Relaxed structures from a DFT study of these cases:
- the reaction Zr(tfac)* + Htfac(g) → Zr(tfac)2* + H* (on O) (tfac = trifluoroacetylacetonate) at a top Zr atom (originally bonded to 6 O) on bare monoclinic ZrO2(-111)
- a top Zr atom (originally bonded to 6 O) carrying 1 tfac (the surface has 1 H on its O atoms; tfac = trifluoroacetylacetonate) on bare monoclinic ZrO2(-111)
- a top Zr atom (originally bonded to 6 O) carrying 2 tfac (the surface has 2 H on its O atoms; tfac = trifluoroacetylacetonate) on bare monoclinic ZrO2(-111)

They can include metastable forms and reference structures, such as a clean host or a free molecule. Learned potentials proposed many of the starting structures, and made any amorphous part.

A slab (C10F6H10O76Zr36), relaxed in r2SCAN+rVV10 with the first 36 atoms held:
138
Lattice="11.9703 0 0 -4.9808 11.1149 0 0 0 27.5" pbc="T T F"
O 8.003 3.232 6
O 2.352 6.937 6
O -3.298 10.642 6
O 10.682 0.442 6.446
O 5.031 4.147 6.446
O -0.619 7.852 6.446
O 4.436 0.532 6.537
O -1.214 4.237 6.537
O 5.106 7.942 6.537
O 8.232 0.659 6.926
Zr 9.528 2.347 6.899
O 2.582 4.364 6.926
Zr 3.877 6.052 6.899
O -3.069 8.069 6.926
Zr -1.773 9.757 6.899
O 1.8 2.027 7.142
O 8.12 5.732 7.142
O 2.47 9.437 7.142
Zr 3.832 2.599 7.155
Zr -1.819 6.304 7.155
Zr 4.501 10.009 7.155
Zr 6.307 0.128 7.431
Zr 0.589 0.353 7.428
Zr 0.657 3.833 7.431
Zr 6.909 4.058 7.428
Zr 6.976 7.538 7.431
Zr 1.258 7.763 7.428
O 5.876 2.143 7.948
O 0.226 5.848 7.948
O 6.546 9.553 7.948
O -0.562 2.257 8.149
O 5.758 5.962 8.149
O 0.108 9.667 8.149
O 8.593 3.098 8.498
O 2.943 6.803 8.498
O -2.708 10.508 8.498
O 3.784 2.992 9.124
O -1.882 6.663 9.127
O 4.447 10.365 9.144
O 6.707 0.212 9.512
O 1.039 3.917 9.519
O 7.363 7.626 9.508
O 6.568 4.016 9.735
O 0.912 7.723 9.726
O 0.249 0.32 9.754
Zr 5.546 2.072 10.044
Zr 6.212 9.481 10.047
O 4.246 0.475 10.122
Zr -0.097 5.781 10.062
O -1.387 4.17 10.234
O 4.919 7.88 10.208
Zr 6.048 6.004 10.294
Zr 0.397 9.711 10.274
Zr -0.286 2.323 10.373
Zr 8.626 3.589 10.503
Zr 2.954 7.298 10.517
Zr -2.676 11.027 10.479
O 9.742 1.721 10.598
O 4.121 5.43 10.632
O -1.554 9.155 10.607
Zr 2.797 3.869 10.743
Zr -2.837 7.557 10.74
Zr 8.454 0.132 10.771
O 1.789 1.912 11.071
O 8.118 5.593 11.068
O 2.456 9.289 11.074
O 7.323 1.988 11.285
O 1.66 5.7 11.277
O -3.996 9.4 11.294
O 4.489 2.851 11.626
O -1.121 6.67 11.616
O 5.255 10.342 11.682
O 6.141 6.614 12.318
O 0.452 10.341 12.264
O -0.239 2.735 12.448
O -2.376 11.09 12.606
O 9.006 3.688 12.673
O 3.274 7.32 12.674
O 8.089 0.051 12.859
O 2.489 3.795 12.858
O -3.176 7.467 12.859
Zr 1.537 1.79 13.236
O 6.486 3.961 13.157
Zr 7.856 5.464 13.239
Zr 2.117 9.267 13.309
Zr 7.739 2.095 13.386
O 0.854 7.623 13.385
Zr -3.598 9.484 13.368
Zr 2.004 5.768 13.488
Zr 4.556 3.353 13.575
Zr -1.12 7.046 13.616
O 0.302 0.17 13.735
O 0.039 5.217 13.683
Zr 5.234 10.703 13.658
Zr 5.07 7.276 13.83
Zr -0.488 11.012 13.875
O 5.843 1.629 13.987
O 9.726 1.562 13.994
O 6.492 8.891 13.984
Zr -1.256 3.59 14.164
O 4.099 5.345 14.167
O -1.725 9.15 14.226
O 3.355 1.74 14.315
O -2.354 5.517 14.336
O 3.991 9.128 14.304
O 0.653 2.804 14.847
O 1.011 10.065 14.771
O 6.689 6.268 14.911
O 8.112 3.407 15.207
H 7.233 6.75 15.544
O 1.979 6.382 15.59
H 0.651 2.591 15.784
O 10.505 2.409 16.225
H 5.997 4.296 16.194
C 7.615 2.914 16.284
O -0.584 4.799 16.293
C 1.29 7.183 16.28
H 5.522 2.577 16.38
C -0.128 7.149 16.407
F 5.498 10.696 16.397
C -0.885 5.97 16.545
H 1.712 9.216 16.648
C 6.238 3.35 16.684
F -2.951 7.247 16.664
C 9.673 1.736 16.854
H -0.56 8.036 16.858
H 3.091 8.13 16.94
C 8.304 1.958 17.031
C 2.015 8.243 17.049
C -2.253 6.229 17.244
F 8.932 5.158 17.251
C 10.277 0.455 17.447
H 7.78 1.413 17.803
H 6.154 3.46 17.765
F 11.468 0.653 18.006
H 1.733 8.209 18.104
F 4.518 10.932 18.323
F -2.058 6.594 18.527

A slab (C10F6H10O76Zr36), relaxed in r2SCAN+rVV10 with the first 36 atoms held:
138
Lattice="11.9703 0 0 -4.9808 11.1149 0 0 0 27.5" pbc="T T F"
O 8.003 3.232 6
O 2.352 6.937 6
O -3.298 10.642 6
O 10.682 0.442 6.446
O 5.031 4.147 6.446
O -0.619 7.852 6.446
O 4.436 0.532 6.537
O -1.214 4.237 6.537
O 5.106 7.942 6.537
O 8.232 0.659 6.926
Zr 9.528 2.347 6.899
O 2.582 4.364 6.926
Zr 3.877 6.052 6.899
O -3.069 8.069 6.926
Zr -1.773 9.757 6.899
O 1.8 2.027 7.142
O 8.12 5.732 7.142
O 2.47 9.437 7.142
Zr 3.832 2.599 7.155
Zr -1.819 6.304 7.155
Zr 4.501 10.009 7.155
Zr 6.307 0.128 7.431
Zr 0.589 0.353 7.428
Zr 0.657 3.833 7.431
Zr 6.909 4.058 7.428
Zr 6.976 7.538 7.431
Zr 1.258 7.763 7.428
O 5.876 2.143 7.948
O 0.226 5.848 7.948
O 6.546 9.553 7.948
O -0.562 2.257 8.149
O 5.758 5.962 8.149
O 0.108 9.667 8.149
O 8.593 3.098 8.498
O 2.943 6.803 8.498
O -2.708 10.508 8.498
O 3.783 2.992 9.124
O -1.882 6.663 9.127
O 4.447 10.365 9.145
O 6.707 0.212 9.512
O 1.039 3.917 9.519
O 7.363 7.626 9.508
O 6.567 4.015 9.736
O 0.912 7.723 9.726
O 0.248 0.32 9.754
Zr 5.547 2.072 10.044
Zr 6.212 9.482 10.047
O 4.247 0.475 10.122
Zr -0.097 5.78 10.061
O -1.388 4.17 10.234
O 4.919 7.88 10.209
Zr 6.048 6.004 10.294
Zr 0.397 9.711 10.274
Zr -0.286 2.323 10.372
Zr 8.625 3.588 10.503
Zr 2.954 7.298 10.517
Zr -2.676 11.027 10.479
O 9.742 1.721 10.599
O 4.121 5.43 10.633
O -1.554 9.155 10.607
Zr 2.797 3.869 10.743
Zr -2.838 7.558 10.739
Zr 8.453 0.132 10.771
O 1.789 1.912 11.071
O 8.118 5.593 11.068
O 2.456 9.289 11.074
O 7.323 1.988 11.284
O 1.66 5.7 11.277
O -3.996 9.4 11.294
O 4.489 2.851 11.626
O -1.122 6.67 11.615
O 5.255 10.343 11.682
O 6.141 6.614 12.318
O 0.453 10.341 12.264
O -0.239 2.735 12.447
O -2.375 11.089 12.606
O 9.005 3.687 12.674
O 3.274 7.321 12.675
O 8.089 0.052 12.86
O 2.489 3.795 12.858
O -3.176 7.466 12.858
Zr 1.538 1.79 13.236
O 6.486 3.961 13.155
Zr 7.856 5.464 13.239
Zr 2.117 9.267 13.311
Zr 7.74 2.095 13.388
O 0.853 7.623 13.384
Zr -3.597 9.484 13.368
Zr 2.005 5.769 13.487
Zr 4.557 3.352 13.574
Zr -1.121 7.045 13.613
O 0.303 0.17 13.734
O 0.039 5.217 13.679
Zr 5.234 10.704 13.658
Zr 5.07 7.276 13.83
Zr -0.488 11.012 13.875
O 5.843 1.628 13.986
O 9.727 1.561 13.997
O 6.493 8.891 13.985
Zr -1.254 3.592 14.161
O 4.1 5.345 14.165
O -1.726 9.149 14.227
O 3.355 1.74 14.316
O -2.354 5.516 14.336
O 3.992 9.128 14.305
O 0.654 2.805 14.845
O 1.011 10.064 14.772
O 6.689 6.268 14.911
O 8.103 3.399 15.212
H 7.231 6.748 15.546
O 1.983 6.385 15.588
H 0.655 2.599 15.784
O 10.505 2.424 16.224
H 5.997 4.293 16.22
C 7.613 2.909 16.293
O -0.568 4.808 16.292
C 1.301 7.188 16.284
H 5.52 2.574 16.373
C -0.114 7.157 16.419
F 5.502 10.706 16.407
C -0.871 5.977 16.552
C 6.235 3.34 16.695
F -2.942 7.244 16.674
H 1.716 9.221 16.686
C 9.681 1.748 16.859
H -0.545 8.043 16.874
H 3.11 8.14 16.91
C 8.311 1.963 17.044
C 2.037 8.241 17.053
F 8.95 5.153 17.251
C -2.24 6.228 17.251
C 10.296 0.473 17.452
H 7.795 1.419 17.821
H 6.146 3.429 17.778
F 11.496 0.677 17.99
H 1.787 8.176 18.114
F 4.553 10.955 18.346
F -2.048 6.588 18.535

A slab (C10F6H10O76Zr36), relaxed in r2SCAN+rVV10 with the first 36 atoms held:
138
Lattice="11.9703 0 0 -4.9808 11.1149 0 0 0 27.5" pbc="T T F"
O 8.003 3.232 6
O 2.352 6.937 6
O -3.298 10.642 6
O 10.682 0.442 6.446
O 5.031 4.147 6.446
O -0.619 7.852 6.446
O 4.436 0.532 6.537
O -1.214 4.237 6.537
O 5.106 7.942 6.537
O 8.232 0.659 6.926
Zr 9.528 2.347 6.899
O 2.582 4.364 6.926
Zr 3.877 6.052 6.899
O -3.069 8.069 6.926
Zr -1.773 9.757 6.899
O 1.8 2.027 7.142
O 8.12 5.732 7.142
O 2.47 9.437 7.142
Zr 3.832 2.599 7.155
Zr -1.819 6.304 7.155
Zr 4.501 10.009 7.155
Zr 6.307 0.128 7.431
Zr 0.589 0.353 7.428
Zr 0.657 3.833 7.431
Zr 6.909 4.058 7.428
Zr 6.976 7.538 7.431
Zr 1.258 7.763 7.428
O 5.876 2.143 7.948
O 0.226 5.848 7.948
O 6.546 9.553 7.948
O -0.562 2.257 8.149
O 5.758 5.962 8.149
O 0.108 9.667 8.149
O 8.593 3.098 8.498
O 2.943 6.803 8.498
O -2.708 10.508 8.498
O 3.785 2.99 9.124
O -1.882 6.669 9.125
O 4.448 10.369 9.143
O 6.711 0.201 9.514
O 1.039 3.921 9.518
O 7.358 7.634 9.502
O 0.249 0.325 9.75
O 6.561 4.01 9.738
O 0.92 7.723 9.729
Zr 5.559 2.059 10.03
Zr 6.21 9.484 10.043
O 4.252 0.465 10.112
Zr -0.103 5.786 10.056
O -1.39 4.177 10.23
O 4.913 7.882 10.201
Zr 6.061 6 10.288
Zr 0.392 9.699 10.279
Zr -0.294 2.327 10.368
Zr 8.619 3.619 10.524
Zr 2.969 7.287 10.535
Zr -2.672 11.03 10.471
O 9.739 1.728 10.61
O -1.557 9.156 10.611
Zr 2.795 3.868 10.738
O 4.129 5.416 10.651
Zr -2.857 7.548 10.742
Zr 8.458 0.138 10.765
O 1.782 1.92 11.075
O 8.109 5.608 11.063
O 2.473 9.27 11.101
O 7.32 1.989 11.281
O 1.648 5.7 11.28
O -3.996 9.411 11.287
O 4.469 2.788 11.613
O -1.127 6.685 11.609
O 5.256 10.358 11.673
O 6.151 6.659 12.276
O 0.459 10.321 12.272
O -0.242 2.745 12.444
O -2.371 11.096 12.596
O 8.993 3.693 12.68
O 3.298 7.248 12.74
O 8.096 0.065 12.855
O 2.54 3.825 12.861
O -3.184 7.497 12.862
O 6.451 3.939 13.142
Zr 1.522 1.807 13.233
Zr 2.145 9.254 13.322
Zr 7.754 2.11 13.37
Zr 7.752 5.53 13.372
O 0.843 7.626 13.405
Zr -3.573 9.52 13.351
Zr 4.586 3.228 13.541
Zr 1.922 5.776 13.482
O 0.004 5.227 13.636
Zr -1.16 7.056 13.597
Zr 5.224 10.747 13.644
O 0.314 0.208 13.744
Zr 5.214 7.376 13.849
O 6.495 8.979 13.919
Zr -0.482 10.964 13.888
O 5.848 1.599 13.981
O 9.716 1.593 14.01
Zr -1.295 3.616 14.159
O -1.712 9.161 14.23
O 3.356 1.701 14.323
O -2.353 5.546 14.334
O 4.003 9.188 14.321
O 4.03 5.232 14.42
O 0.657 2.856 14.831
O 6.587 6.308 14.805
O 1.035 10.051 14.782
O 8.12 3.485 15.177
H 3.963 5.286 15.381
O 1.99 6.333 15.613
H 0.645 2.628 15.765
O 10.503 2.452 16.218
H 5.515 2.84 16.286
C 7.626 3.019 16.268
H 6.145 4.525 16.273
O -0.568 4.837 16.253
C 1.351 7.162 16.338
F 5.499 10.759 16.411
C -0.047 7.155 16.525
C -0.847 5.996 16.582
H 1.937 9.174 16.564
C 6.279 3.521 16.684
F -2.874 7.294 16.713
C 9.657 1.795 16.845
C 8.291 2.046 17.013
H -0.451 8.032 17.017
H 3.21 8.007 16.981
C 2.144 8.213 17.05
F 8.96 5.195 17.251
C -2.216 6.261 17.272
C 10.239 0.512 17.454
H 7.755 1.52 17.79
H 6.169 3.528 17.767
F 11.407 0.71 18.059
H 1.838 8.294 18.094
F 4.446 10.988 18.299
F -2.019 6.583 18.572

A slab (C10F6H10O76Zr36), relaxed in r2SCAN+rVV10 with the first 36 atoms held:
138
Lattice="11.9703 0 0 -4.9808 11.1149 0 0 0 27.5" pbc="T T F"
O 8.003 3.232 6
O 2.352 6.937 6
O -3.298 10.642 6
O 10.682 0.442 6.446
O 5.031 4.147 6.446
O -0.619 7.852 6.446
O 4.436 0.532 6.537
O -1.214 4.237 6.537
O 5.106 7.942 6.537
O 8.232 0.659 6.926
Zr 9.528 2.347 6.899
O 2.582 4.364 6.926
Zr 3.877 6.052 6.899
O -3.069 8.069 6.926
Zr -1.773 9.757 6.899
O 1.8 2.027 7.142
O 8.12 5.732 7.142
O 2.47 9.437 7.142
Zr 3.832 2.599 7.155
Zr -1.819 6.304 7.155
Zr 4.501 10.009 7.155
Zr 6.307 0.128 7.431
Zr 0.589 0.353 7.428
Zr 0.657 3.833 7.431
Zr 6.909 4.058 7.428
Zr 6.976 7.538 7.431
Zr 1.258 7.763 7.428
O 5.876 2.143 7.948
O 0.226 5.848 7.948
O 6.546 9.553 7.948
O -0.562 2.257 8.149
O 5.758 5.962 8.149
O 0.108 9.667 8.149
O 8.593 3.098 8.498
O 2.943 6.803 8.498
O -2.708 10.508 8.498
O 3.772 2.98 9.132
O -1.879 6.648 9.136
O 4.451 10.402 9.121
O 6.696 0.224 9.504
O 1.045 3.918 9.526
O 7.37 7.616 9.511
O 0.249 0.325 9.742
O 6.571 4.028 9.736
O 0.905 7.713 9.736
Zr 5.547 2.08 10.044
Zr 6.217 9.483 10.041
Zr -0.09 5.772 10.057
O 4.253 0.471 10.17
O -1.388 4.159 10.235
O 4.922 7.877 10.155
Zr 6.027 6.025 10.318
Zr 0.402 9.714 10.279
Zr -0.272 2.311 10.357
Zr 8.615 3.582 10.5
Zr 2.956 7.315 10.5
Zr -2.679 10.999 10.488
O 4.099 5.44 10.599
O -1.545 9.129 10.598
Zr 8.438 0.144 10.745
O 9.768 1.727 10.651
Zr -2.849 7.565 10.739
Zr 2.801 3.877 10.774
O 2.455 9.316 11.04
O 1.812 1.89 11.073
O 8.098 5.586 11.096
O 7.323 2.012 11.289
O 1.657 5.697 11.316
O -3.987 9.395 11.274
O 4.535 2.928 11.623
O -1.13 6.609 11.642
O 5.157 10.266 11.611
O 0.467 10.268 12.283
O -0.155 2.87 12.448
O 6.087 6.595 12.368
O 3.319 7.374 12.592
O -2.302 11.058 12.626
O 8.994 3.68 12.701
O -3.205 7.513 12.843
O 8.133 0.094 12.857
O 2.456 3.746 12.897
O 0.191 0.22 13.118
Zr 1.598 1.726 13.205
Zr 7.794 5.538 13.228
Zr 2.142 9.256 13.308
O 6.585 3.923 13.443
O 0.878 7.598 13.387
Zr -3.607 9.504 13.418
Zr 7.747 2.072 13.474
Zr 2.095 5.818 13.501
Zr 4.575 3.293 13.591
Zr -1.105 7.067 13.59
Zr 5.247 10.759 13.551
O 5.811 1.52 13.808
Zr -0.453 10.96 13.902
Zr -1.27 3.644 13.966
O 4.156 5.276 13.982
Zr 4.939 7.297 13.953
O 9.814 1.621 14.11
O 0.154 5.247 14.054
O 6.505 8.996 14.062
O -1.635 9.022 14.191
O 3.367 1.737 14.329
O -2.369 5.543 14.287
O 4.023 9.211 14.27
O 1.059 10.015 14.789
O 6.675 6.352 14.949
O 0.635 2.502 15.059
O 2.933 6.909 15.211
O -3.414 10.937 15.224
H 7.186 6.965 15.489
O 7.806 2.605 15.564
H 2.483 7.656 15.624
F 5.151 3.574 16.098
O 10.286 3.72 16.136
C 1.168 2.561 16.228
C 1.694 0.151 16.428
H 2.413 4.232 16.449
H 0.699 4.633 16.437
C 7.469 3.267 16.575
C 1.423 3.911 16.804
C 1.57 1.43 16.956
C 6.016 3.037 17.023
C 9.622 4.391 16.972
H -1.115 6.12 16.993
F -3.387 8.966 17.013
F 5.735 1.739 17.103
F -1.484 9.986 17.235
C 8.261 4.154 17.279
C -2.815 10.134 17.355
C -1.639 5.488 17.713
H 1.464 3.897 17.892
H 1.865 1.579 17.984
H 7.814 4.712 18.088
F 5.707 3.61 18.188
H -2.317 6.097 18.307
H -0.881 5.054 18.37
F -3.086 10.357 18.648

A slab (C10F6H10O76Zr36), relaxed in r2SCAN+rVV10 with the first 36 atoms held:
138
Lattice="11.9703 0 0 -4.9808 11.1149 0 0 0 27.5" pbc="T T F"
O 8.003 3.232 6
O 2.352 6.937 6
O -3.298 10.642 6
O 10.682 0.442 6.446
O 5.031 4.147 6.446
O -0.619 7.852 6.446
O 4.436 0.532 6.537
O -1.214 4.237 6.537
O 5.106 7.942 6.537
O 8.232 0.659 6.926
Zr 9.528 2.347 6.899
O 2.582 4.364 6.926
Zr 3.877 6.052 6.899
O -3.069 8.069 6.926
Zr -1.773 9.757 6.899
O 1.8 2.027 7.142
O 8.12 5.732 7.142
O 2.47 9.437 7.142
Zr 3.832 2.599 7.155
Zr -1.819 6.304 7.155
Zr 4.501 10.009 7.155
Zr 6.307 0.128 7.431
Zr 0.589 0.353 7.428
Zr 0.657 3.833 7.431
Zr 6.909 4.058 7.428
Zr 6.976 7.538 7.431
Zr 1.258 7.763 7.428
O 5.876 2.143 7.948
O 0.226 5.848 7.948
O 6.546 9.553 7.948
O -0.562 2.257 8.149
O 5.758 5.962 8.149
O 0.108 9.667 8.149
O 8.593 3.098 8.498
O 2.943 6.803 8.498
O -2.708 10.508 8.498
O 3.785 2.986 9.121
O -1.894 6.651 9.138
O 4.44 10.368 9.141
O 6.697 0.199 9.511
O 1.033 3.91 9.515
O 7.376 7.627 9.515
O 0.244 0.306 9.748
O 6.577 4.024 9.746
O 0.92 7.724 9.732
Zr 5.55 2.071 10.05
Zr 6.21 9.472 10.045
Zr -0.112 5.779 10.059
O 4.258 0.472 10.182
O 4.908 7.888 10.171
Zr -0.293 2.301 10.331
O -1.392 4.156 10.268
Zr 6.062 6.019 10.286
Zr 0.395 9.702 10.291
Zr 8.607 3.584 10.524
Zr 2.958 7.315 10.526
Zr -2.675 10.994 10.468
O 9.732 1.709 10.58
O 4.125 5.444 10.639
O -1.569 9.143 10.556
Zr 2.81 3.877 10.721
Zr 8.437 0.127 10.767
Zr -2.816 7.543 10.803
O 1.803 1.896 11.039
O 8.122 5.604 11.125
O 2.438 9.302 11.106
O 7.295 1.964 11.29
O 1.66 5.694 11.28
O -4.008 9.391 11.317
O 4.507 2.895 11.624
O -1.087 6.67 11.613
O 5.228 10.342 11.669
O 6.147 6.71 12.272
O 0.361 10.161 12.331
O -0.235 2.637 12.425
O -2.365 11.076 12.594
O 8.979 3.538 12.656
O 3.229 7.335 12.675
O 2.466 3.756 12.829
O 8.082 0.058 12.888
O -3.019 7.583 12.999
Zr 1.571 1.763 13.164
O 6.513 3.934 13.259
Zr 7.718 5.567 13.339
Zr 2.048 5.734 13.447
Zr 2.058 9.224 13.385
Zr -3.682 9.548 13.411
Zr 7.699 2.061 13.45
Zr 4.538 3.366 13.588
O 0.025 5.051 13.64
Zr 5.17 10.701 13.637
O 0.26 0.231 13.687
Zr -1.063 6.764 13.712
O 0.885 7.505 13.681
O 5.764 1.604 13.882
Zr 5.115 7.277 13.875
Zr -0.492 11.088 13.918
Zr -1.353 3.493 13.977
O 6.443 8.987 13.973
O 4.054 5.363 14.095
O 9.728 1.537 14.203
O 3.307 1.793 14.322
O 9.549 5.316 14.289
O 3.958 9.146 14.342
O 6.63 6.336 14.789
O -2.075 9.818 14.782
O 0.96 10.085 14.807
O 0.721 2.747 14.984
H -1.774 9.003 15.313
O 7.869 2.932 15.421
O 1.851 5.387 15.597
O -1.38 7.551 15.622
F 5.259 3.726 16.032
H -2.134 7.148 16.064
C 1.091 2.519 16.197
O -1.505 3.667 16.172
H 1.431 0.431 16.256
H -0.242 0.912 16.534
C 7.591 3.48 16.52
C 2.065 4.772 16.661
C 0.796 1.169 16.759
C 6.141 3.262 16.978
C 1.758 3.452 16.995
F 5.889 1.96 17.125
C 9.856 4.262 17.101
F 3.794 6.281 17.242
C 8.46 4.179 17.332
H -0.768 5.856 17.465
C 2.715 5.661 17.742
H 0.976 1.116 17.83
H 2.035 3.13 17.988
C -1.281 5.079 18.041
F 5.829 3.885 18.111
F 1.845 6.603 18.134
H 8.062 4.655 18.215
H -0.505 4.446 18.477
F 3.103 4.984 18.832
H -1.866 5.54 18.834

A slab (C10F6H10O76Zr36), relaxed in r2SCAN+rVV10 with the first 36 atoms held:
138
Lattice="11.9703 0 0 -4.9808 11.1149 0 0 0 27.5" pbc="T T F"
O 8.003 3.232 6
O 2.352 6.937 6
O -3.298 10.642 6
O 10.682 0.442 6.446
O 5.031 4.147 6.446
O -0.619 7.852 6.446
O 4.436 0.532 6.537
O -1.214 4.237 6.537
O 5.106 7.942 6.537
O 8.232 0.659 6.926
Zr 9.528 2.347 6.899
O 2.582 4.364 6.926
Zr 3.877 6.052 6.899
O -3.069 8.069 6.926
Zr -1.773 9.757 6.899
O 1.8 2.027 7.142
O 8.12 5.732 7.142
O 2.47 9.437 7.142
Zr 3.832 2.599 7.155
Zr -1.819 6.304 7.155
Zr 4.501 10.009 7.155
Zr 6.307 0.128 7.431
Zr 0.589 0.353 7.428
Zr 0.657 3.833 7.431
Zr 6.909 4.058 7.428
Zr 6.976 7.538 7.431
Zr 1.258 7.763 7.428
O 5.876 2.143 7.948
O 0.226 5.848 7.948
O 6.546 9.553 7.948
O -0.562 2.257 8.149
O 5.758 5.962 8.149
O 0.108 9.667 8.149
O 8.593 3.098 8.498
O 2.943 6.803 8.498
O -2.708 10.508 8.498
O 3.784 2.976 9.116
O -1.881 6.661 9.148
O 4.439 10.376 9.147
O 6.702 0.198 9.512
O 1.027 3.928 9.512
O 7.377 7.623 9.519
O 0.236 0.305 9.737
O 0.931 7.736 9.728
O 6.564 4.009 9.751
Zr 6.206 9.487 10.049
Zr 5.569 2.06 10.057
Zr -0.137 5.791 10.073
O 4.256 0.463 10.176
O 4.923 7.886 10.172
Zr -0.291 2.319 10.309
O -1.409 4.179 10.251
Zr 6.07 6.004 10.297
Zr 0.384 9.705 10.283
Zr 2.984 7.314 10.485
Zr -2.684 11.002 10.461
O 9.744 1.722 10.591
Zr 8.591 3.575 10.558
O 4.116 5.435 10.629
O -1.567 9.144 10.585
Zr 2.805 3.854 10.701
Zr 8.447 0.17 10.79
Zr -2.83 7.524 10.807
O 1.783 1.893 11.018
O 8.117 5.583 11.109
O 2.465 9.31 11.101
O 7.291 1.956 11.309
O 1.667 5.71 11.268
O -4.002 9.396 11.306
O 4.469 2.856 11.612
O -1.049 6.705 11.682
O 5.237 10.361 11.688
O 6.12 6.631 12.288
O 0.424 10.194 12.33
O -0.216 2.786 12.352
O 3.282 7.373 12.629
O -2.377 11.088 12.586
O 8.929 3.559 12.692
O 2.464 3.76 12.812
O 8.118 0.087 12.92
O -3.163 7.499 12.915
Zr 1.515 1.791 13.186
O 6.418 3.902 13.222
Zr 2.031 5.77 13.342
Zr 2.203 9.194 13.255
Zr 7.729 5.49 13.378
Zr -3.62 9.486 13.378
Zr 7.699 2.078 13.608
Zr 4.499 3.328 13.563
O 0.284 0.195 13.677
O 0.952 7.617 13.669
Zr 5.211 10.747 13.666
O 0.151 5.208 13.825
Zr -1.114 7.043 13.774
Zr -0.598 11.017 13.83
O 5.708 1.559 13.869
Zr 5.151 7.28 13.888
Zr -1.256 3.61 13.956
O 6.458 8.973 13.979
O -2.324 5.462 14.148
O 9.812 1.624 14.208
O 3.901 5.373 14.229
O 3.286 1.721 14.305
O -1.741 9.229 14.274
O 3.97 9.159 14.348
O 0.563 2.673 14.838
O 6.605 6.313 14.805
O 1.041 10.099 14.881
O 7.949 3.664 15.222
H 1.61 10.768 15.318
O 7.62 0.981 15.627
H 0.364 2.085 15.572
O -0.806 6.923 15.906
O -1.262 3.979 16.16
C 8.037 3.747 16.492
H 8.865 5.694 16.554
H 1.147 8.441 16.588
C 7.816 1.337 16.827
C -0.014 6.688 16.857
H 7.176 5.603 16.987
C -0.483 4.234 17.109
C 8.138 5.097 17.106
C 8.012 2.609 17.319
C 0.74 7.854 17.414
F 3.484 10.243 17.373
F -0.42 1.871 17.478
C 0.162 5.416 17.45
C 7.756 0.174 17.823
H 0.032 8.513 17.924
F 1.497 10.877 17.965
C -0.293 3.061 18.1
H 1.522 7.566 18.113
H 8.407 5.035 18.159
H 0.823 5.372 18.304
H 8.145 2.74 18.38
F 0.898 3.063 18.713
F 8.215 0.49 19.039
F -1.24 3.105 19.056
